Relaxed structures: R-3m Sb(0001) on P42/mnm CrO2(100)

4 cells of Sb(0001) on 5 of CrO2(100), with [1-210] along [010]; the film is strained by +1.8% and −2.9% in the plane and +0.7% along its normal. The learned potential PET-MAD placed the film on the substrate, for up to three pairs of terminations. DFT then relaxed up to 6 Å on each side of the interface, with the rest of the substrate held and the rest of the film rigid, and the same atoms of each slab alone.

The interface (Cr30O60Sb32), relaxed in r2SCAN+rVV10:
122
Lattice="0 4.4063 0 -14.5707 0 0 0 0 43.2" pbc="T T F"
O -11.657 1.333 7.554
O -8.742 1.333 7.554
O -5.828 1.333 7.554
O -2.914 1.333 7.554
O 0 1.333 7.554
Cr -13.114 2.203 8.424
Cr -10.2 2.203 8.424
Cr -7.285 2.203 8.424
Cr -4.371 2.203 8.424
Cr -1.457 2.203 8.424
O -11.657 3.073 9.293
O -8.742 3.073 9.293
O -5.828 3.073 9.293
O -2.914 3.073 9.293
O 0 3.073 9.293
O -13.114 0.87 9.757
O -10.2 0.87 9.757
O -7.285 0.87 9.757
O -4.371 0.87 9.757
O -1.457 0.87 9.757
Cr -11.657 0 10.627
Cr -8.742 0 10.627
Cr -5.828 0 10.627
Cr -2.914 0 10.627
Cr 0 0 10.627
O -13.114 3.537 11.497
O -10.2 3.537 11.497
O -7.285 3.537 11.497
O -4.371 3.537 11.497
O -1.457 3.537 11.497
O -11.657 1.333 11.96
O -8.742 1.333 11.96
O -5.828 1.333 11.96
O -2.914 1.333 11.96
O 0 1.333 11.96
Cr -13.114 2.203 12.83
Cr -10.2 2.203 12.83
Cr -7.285 2.203 12.83
Cr -4.371 2.203 12.83
Cr -1.457 2.203 12.83
O -11.657 3.073 13.7
O -8.742 3.073 13.7
O -5.828 3.073 13.7
O -2.914 3.073 13.7
O 0 3.073 13.7
O -13.114 0.87 14.163
O -10.2 0.87 14.163
O -7.285 0.87 14.163
O -4.371 0.87 14.163
O -1.457 0.87 14.163
Cr -14.567 0 15.001
Cr -11.649 4.402 15.016
Cr -8.742 4.394 15.024
Cr -5.835 4.394 15.017
Cr -2.92 4.402 15.002
O -13.108 3.541 15.88
O -10.192 3.531 15.903
O -7.292 3.525 15.905
O -4.38 3.528 15.885
O -1.456 3.544 15.867
O -14.562 1.329 16.375
O -11.647 1.326 16.392
O -8.743 1.311 16.423
O -5.842 1.308 16.401
O -2.92 1.324 16.362
Cr -13.107 2.228 17.182
Cr -10.193 2.211 17.226
Cr -7.294 2.209 17.231
Cr -4.381 2.194 17.184
Cr -1.454 2.229 17.152
O -11.663 3.087 18.114
O -5.812 3.056 18.127
O -2.918 3.082 18.063
O -0.001 3.107 18.078
O -8.751 3.062 18.178
O -1.493 0.956 18.595
O -10.23 0.932 18.721
O -7.263 0.914 18.72
O -4.35 0.917 18.671
O -13.091 0.958 18.651
Cr -0.019 0.047 19.28
Cr -2.871 4.341 19.278
Cr -11.7 4.355 19.345
Cr -5.801 4.337 19.366
Cr -8.748 4.394 19.421
O -1.4 3.678 20.413
O -7.221 3.638 20.523
O -13.275 3.657 20.51
O -4.239 3.711 20.534
O -10.341 3.772 20.635
Sb -0.031 2.353 21.362
Sb -7.647 2.031 21.687
Sb -10.904 3.613 22.535
Sb -3.768 3.665 22.451
Sb -12.616 1.363 23.419
Sb -5.417 1.46 23.441
Sb -0.89 4.008 23.603
Sb -8.394 3.888 23.786
Sb -2.484 1.539 25.918
Sb -9.767 1.584 25.905
Sb -13.449 3.695 25.93
Sb -6.137 3.707 26.001
Sb -7.322 1.515 27.483
Sb -0.037 1.515 27.483
Sb -10.965 3.719 27.483
Sb -3.68 3.719 27.483
Sb -12.207 1.515 29.758
Sb -4.922 1.515 29.758
Sb -8.564 3.718 29.758
Sb -1.279 3.718 29.758
Sb -9.738 1.516 31.26
Sb -2.453 1.516 31.26
Sb -13.381 3.719 31.26
Sb -6.096 3.719 31.26
Sb -14.527 1.515 33.611
Sb -7.242 1.515 33.611
Sb -10.884 3.718 33.611
Sb -3.599 3.718 33.611
Sb -12.068 1.514 35.122
Sb -4.782 1.514 35.122
Sb -8.425 3.717 35.122
Sb -1.139 3.717 35.122

The strained slab of R-3m Sb(0001) alone (Sb32), relaxed in r2SCAN+rVV10:
32
Lattice="0 4.4063 0 -14.5707 0 0 0 0 26.88" pbc="T T F"
Sb -10.893 0.119 6.927
Sb -3.609 0.119 6.925
Sb -14.536 2.321 6.925
Sb -7.251 2.322 6.925
Sb -8.443 0.119 8.456
Sb -1.158 0.118 8.455
Sb -12.087 2.322 8.457
Sb -4.801 2.322 8.456
Sb -13.233 0.118 10.778
Sb -5.947 0.118 10.778
Sb -9.59 2.321 10.778
Sb -2.304 2.321 10.778
Sb -10.777 0.118 12.302
Sb -3.492 0.118 12.302
Sb -14.42 2.322 12.302
Sb -7.134 2.322 12.302
Sb -8.376 0.118 14.576
Sb -1.091 0.118 14.576
Sb -12.019 2.321 14.576
Sb -4.733 2.321 14.576
Sb -13.193 0.119 16.078
Sb -5.907 0.119 16.078
Sb -9.55 2.322 16.078
Sb -2.265 2.322 16.078
Sb -10.696 0.118 18.429
Sb -3.411 0.118 18.429
Sb -14.339 2.321 18.429
Sb -7.054 2.321 18.429
Sb -8.237 0.117 19.941
Sb -0.951 0.117 19.941
Sb -11.879 2.32 19.941
Sb -4.594 2.32 19.941
